Relaxed crystal structures

K2Zn2O3 (P21/c), relaxed in r2SCAN+rVV10:
{"group": "P2_1/c", "cell": {"a": 5.802, "b": 6.129, "c": 6.3, "beta": 114.21}, "sites": [["K", "4e", 0.1842, 0.1306, 0.4262], ["Zn", "4e", 0.3336, 0.6131, 0.5737], ["O", "2a", 0, 0, 0], ["O", "4e", 0.4098, 0.6382, 0.2917]]}

Cs2Sn2O3 (I213), relaxed in r2SCAN+rVV10:
{"group": "I2_13", "cell": {"a": 8.908}, "sites": [["Cs", "8a", 0.256, 0.256, 0.256], ["Sn", "8a", 0.0209, 0.0209, 0.0209], ["O", "12b", 0.0105, 0, 0.25]]}

Cs2Pb2O3 (Cmcm), relaxed in r2SCAN+rVV10:
{"group": "Cmcm", "cell": {"a": 8.908, "b": 12.896, "c": 6.399}, "sites": [["Cs", "4c", 0, 0.125, 0.25], ["Cs", "4c", 0, 0.6378, 0.25], ["Pb", "8g", 0.2413, 0.8636, 0.25], ["O", "4c", 0, 0.8807, 0.25], ["O", "8d", 0.25, 0.25, 0]]}

Fr2Pb2O3 (I213), relaxed in r2SCAN+rVV10:
{"group": "I2_13", "cell": {"a": 9.141}, "sites": [["Fr", "8a", 0.2473, 0.2473, 0.2473], ["Pb", "8a", 0.0131, 0.0131, 0.0131], ["O", "12b", -0.0015, 0, 0.25]]}

Tl2Pb2O3 (I213), relaxed in r2SCAN+rVV10:
{"group": "I2_13", "cell": {"a": 8.69}, "sites": [["Tl", "8a", 0.2195, 0.2195, 0.2195], ["Pb", "8a", -0.0013, -0.0013, -0.0013], ["O", "12b", 0.0222, 0, 0.25]]}

Cs2Pb2O3 (Pmmn), relaxed in r2SCAN+rVV10:
{"group": "Pmmn", "origin": 2, "cell": {"a": 6.386, "b": 8.939, "c": 6.427}, "sites": [["Cs", "2a", 0.25, 0.25, 0.2376], ["Cs", "2b", 0.25, 0.75, 0.235], ["Pb", "4e", 0.25, 0.0099, 0.7713], ["O", "2a", 0.25, 0.25, 0.7286], ["O", "4c", 0, 0, 0]]}

Cs2Pb2O3 (R-3m), relaxed in r2SCAN+rVV10:
{"group": "R-3m", "cell": {"a": 6.403, "c": 15.597}, "sites": [["Cs", "3a", 0, 0, 0], ["Cs", "3b", 0, 0, 0.5], ["Pb", "6c", 0, 0, 0.2617], ["O", "9e", 0.5, 0, 0]]}
